Relaxed structures: Fm-3m GeTe(100) on P4/nmm PbClF(001)

1 cell of GeTe(100) on 1 of PbClF(001), with [01-1] along [100]; the film is strained by −2.8% and −2.8% in the plane and +0.1% along its normal. The learned potential PET-MAD placed the film on the substrate, for up to three pairs of terminations. DFT then relaxed up to 6 Å on each side of the interface, with the rest of the substrate held and the rest of the film rigid, and the same atoms of each slab alone.

The interface (6 Cl, 6 F, 8 Ge, 6 Pb and 8 Te atoms), relaxed in r2SCAN+rVV10:
34
Lattice="4.0876 0 0 0 4.0876 0 0 0 57.6" pbc="T T F"
Cl 2.05 0.005 7.212
Pb 4.081 2.035 8.298
F 0.001 0.006 9.794
F 2.046 2.047 9.791
Pb 2.044 0.002 11.276
Cl 0 2.044 12.344
Cl 2.044 0 14.484
Pb 0 2.044 15.53
F 0 0 17.011
F 2.044 2.044 17.011
Pb 2.044 0 18.492
Cl 0 2.044 19.538
Cl 2.044 0 21.679
Pb 4.086 2.044 22.723
F 2.043 2.056 24.198
F 0.005 4.085 24.197
Pb 2.047 0.012 25.678
Cl 0.005 2.057 26.704
Te 2.046 0.003 29.42
Ge 4.086 2.055 29.705
Ge 2.038 0.023 32.345
Te 4.085 2.055 32.494
Te 2.046 0.013 35.456
Ge 0.003 2.057 35.456
Ge 2.046 0.013 38.429
Te 0.003 2.057 38.429
Te 2.046 0.013 41.403
Ge 0.003 2.057 41.403
Ge 2.046 0.013 44.377
Te 0.003 2.057 44.377
Te 2.048 4.04 47.369
Ge 4.074 2.102 47.499
Ge 2.044 0.147 50.148
Te 0.013 1.982 50.367

The strained slab of Fm-3m GeTe(100) alone (8 Ge and 8 Te atoms), relaxed in r2SCAN+rVV10:
16
Lattice="4.0876 0 0 0 4.0876 0 0 0 34.56" pbc="T T F"
Te 2.035 0.018 6.783
Ge 4.037 2.07 7.106
Ge 2.022 0.032 9.656
Te 0.009 2.071 9.862
Te 2.05 0.03 12.819
Ge 0.006 2.074 12.819
Ge 2.05 0.03 15.793
Te 0.006 2.074 15.793
Te 2.05 0.03 18.766
Ge 0.006 2.074 18.766
Ge 2.05 0.03 21.74
Te 0.006 2.074 21.74
Te 2.052 4.057 24.733
Ge 4.078 2.118 24.862
Ge 2.048 0.164 27.511
Te 0.016 1.999 27.731
